Relaxed structures: Re(0001) on Mo2N(101) (anti-anatase structure)

The metal film is strained to fit the substrate, and the learned potential PET-MAD placed it. DFT then relaxed the substrate's upper half and the film's two nearest planes, with the rest of the film rigid.

The substrate's slab alone (48 Mo and 24 N atoms), relaxed in r2SCAN+rVV10:
72
Lattice="-3.1461 3.8392 0 -10.4163 -11.5177 0 0 0 29.48" pbc="T T F"
N -9.904 -9.421 5.5
N -8.086 -5.582 5.5
N -6.269 -1.743 5.5
N -4.451 2.097 5.5
Mo -8.996 -7.499 5.693
Mo -7.178 -3.659 5.693
Mo -5.361 0.18 5.693
Mo -0.397 0.18 5.693
N -10.679 -6.705 6.407
N -8.862 -2.866 6.407
N -3.898 -2.866 6.407
N -2.081 0.973 6.407
Mo -11.544 -8.648 6.519
Mo -9.726 -4.809 6.519
Mo -4.762 -4.809 6.519
Mo -2.945 -0.969 6.519
Mo -9.121 -9.79 7.386
Mo -7.304 -5.95 7.386
Mo -5.486 -2.111 7.386
Mo -3.668 1.728 7.386
Mo -9.613 -7.211 8.244
Mo -7.795 -3.372 8.244
Mo -5.978 0.467 8.244
Mo -1.014 0.467 8.244
Mo -12.053 -8.403 9.161
N -11.258 -6.433 9.241
N -6.294 -6.433 9.241
Mo -10.236 -4.564 9.161
Mo -5.272 -4.564 9.161
N -4.476 -2.593 9.241
Mo -3.454 -0.724 9.161
N -2.659 1.246 9.241
Mo -9.771 -9.474 10.222
N -8.774 -7.596 10.17
Mo -7.953 -5.634 10.222
N -6.956 -3.756 10.17
Mo -6.135 -1.795 10.222
N -5.139 0.083 10.17
N -0.175 0.083 10.17
Mo -4.318 2.044 10.222
Mo -10.445 -6.785 11.167
Mo -8.625 -2.934 11.164
Mo -3.663 -2.944 11.166
Mo -1.843 0.906 11.166
Mo -12.69 -8.089 11.989
Mo -7.72 -8.094 11.987
Mo -5.911 -4.249 11.988
Mo -4.085 -0.415 11.989
Mo -10.357 -9.195 12.933
N -9.426 -7.344 12.929
Mo -8.552 -5.355 12.927
N -7.625 -3.494 12.918
Mo -6.725 -1.515 12.932
Mo -1.768 -1.518 12.928
N -5.793 0.336 12.928
N -0.841 0.343 12.92
Mo -6.021 -6.583 14.013
Mo -4.173 -2.769 14.046
Mo -2.381 1.089 14.019
Mo -10.947 -6.61 14.055
Mo -13.355 -7.711 14.627
Mo -8.335 -7.745 14.637
Mo -6.578 -3.863 14.626
Mo -4.712 -0.068 14.636
Mo -10.813 -9.098 15.423
Mo -8.874 -5.325 15.437
Mo -2.117 -1.477 15.433
Mo -7.193 -1.419 15.423
N -10.785 -5.379 15.699
N -5.974 -5.373 15.694
N -4.028 -1.54 15.702
N -2.313 2.306 15.695

The substrate's slab alone (48 Mo and 24 N atoms), relaxed in r2SCAN+rVV10:
72
Lattice="-3.1461 3.8392 0 -10.4163 -11.5177 0 0 0 29.48" pbc="T T F"
N -9.904 -9.421 5.5
N -8.086 -5.582 5.5
N -6.269 -1.743 5.5
N -4.451 2.097 5.5
Mo -8.996 -7.499 5.693
Mo -7.178 -3.659 5.693
Mo -5.361 0.18 5.693
Mo -0.397 0.18 5.693
N -10.679 -6.705 6.407
N -8.862 -2.866 6.407
N -3.898 -2.866 6.407
N -2.081 0.973 6.407
Mo -11.544 -8.648 6.519
Mo -9.726 -4.809 6.519
Mo -4.762 -4.809 6.519
Mo -2.945 -0.969 6.519
Mo -9.121 -9.79 7.386
Mo -7.304 -5.95 7.386
Mo -5.486 -2.111 7.386
Mo -3.668 1.728 7.386
Mo -9.613 -7.211 8.244
Mo -7.795 -3.372 8.244
Mo -5.978 0.467 8.244
Mo -1.014 0.467 8.244
Mo -12.053 -8.403 9.161
N -11.258 -6.433 9.241
N -6.294 -6.433 9.241
Mo -10.236 -4.564 9.161
Mo -5.272 -4.564 9.161
N -4.476 -2.593 9.241
Mo -3.454 -0.724 9.161
N -2.659 1.246 9.241
Mo -9.771 -9.474 10.222
N -8.774 -7.596 10.17
Mo -7.953 -5.634 10.222
N -6.956 -3.756 10.17
Mo -6.135 -1.795 10.222
N -5.139 0.083 10.17
N -0.175 0.083 10.17
Mo -4.318 2.044 10.222
Mo -10.443 -6.773 11.166
Mo -8.626 -2.934 11.166
Mo -3.662 -2.934 11.166
Mo -1.844 0.905 11.166
Mo -12.683 -8.089 11.986
Mo -7.72 -8.089 11.986
Mo -5.902 -4.25 11.986
Mo -4.085 -0.411 11.986
Mo -10.358 -9.192 12.934
N -9.428 -7.335 12.924
Mo -8.541 -5.353 12.934
N -7.61 -3.495 12.924
Mo -6.723 -1.513 12.934
Mo -1.76 -1.513 12.934
N -5.793 0.344 12.924
N -0.829 0.344 12.924
Mo -10.961 -6.591 14.031
Mo -5.998 -6.591 14.031
Mo -4.18 -2.752 14.031
Mo -2.363 1.087 14.031
Mo -13.327 -7.723 14.633
Mo -8.363 -7.723 14.633
Mo -6.545 -3.884 14.633
Mo -4.728 -0.044 14.633
Mo -10.755 -9.126 15.431
Mo -8.938 -5.286 15.431
Mo -7.12 -1.447 15.431
Mo -2.157 -1.447 15.431
N -10.849 -5.369 15.698
N -5.885 -5.369 15.698
N -4.068 -1.53 15.698
N -2.25 2.31 15.698

The strained film alone (44 Re atoms), relaxed in r2SCAN+rVV10:
44
Lattice="-3.1461 3.8392 0 -10.4163 -11.5177 0 0 0 29.48" pbc="T T F"
Re -9.043 -9.404 17.869
Re -11.706 -8.357 17.869
Re -9.526 -6.612 17.869
Re -7.346 -4.867 17.869
Re -10.009 -3.819 17.869
Re -5.166 -3.121 17.869
Re -7.829 -2.074 17.869
Re -2.986 -1.376 17.869
Re -5.649 -0.329 17.869
Re -0.806 0.369 17.869
Re -3.469 1.416 17.869
Re -10.658 -9.623 19.925
Re -8.479 -7.878 19.925
Re -11.142 -6.831 19.925
Re -6.299 -6.133 19.925
Re -8.962 -5.086 19.925
Re -4.119 -4.388 19.925
Re -6.782 -3.341 19.925
Re -4.602 -1.596 19.925
Re -2.422 0.149 19.925
Re -5.085 1.196 19.925
Re -2.905 2.941 19.925
Re -9.045 -9.398 22.165
Re -11.708 -8.351 22.165
Re -9.528 -6.606 22.165
Re -7.348 -4.861 22.165
Re -10.011 -3.814 22.165
Re -5.168 -3.116 22.165
Re -7.831 -2.069 22.165
Re -2.988 -1.371 22.165
Re -5.651 -0.324 22.165
Re -0.809 0.374 22.165
Re -3.472 1.421 22.165
Re -10.659 -9.631 24.39
Re -8.479 -7.886 24.39
Re -11.142 -6.839 24.39
Re -6.299 -6.141 24.39
Re -8.962 -5.094 24.39
Re -4.12 -4.396 24.39
Re -6.783 -3.349 24.39
Re -4.603 -1.604 24.39
Re -2.423 0.141 24.39
Re -5.086 1.189 24.39
Re -2.906 2.934 24.39
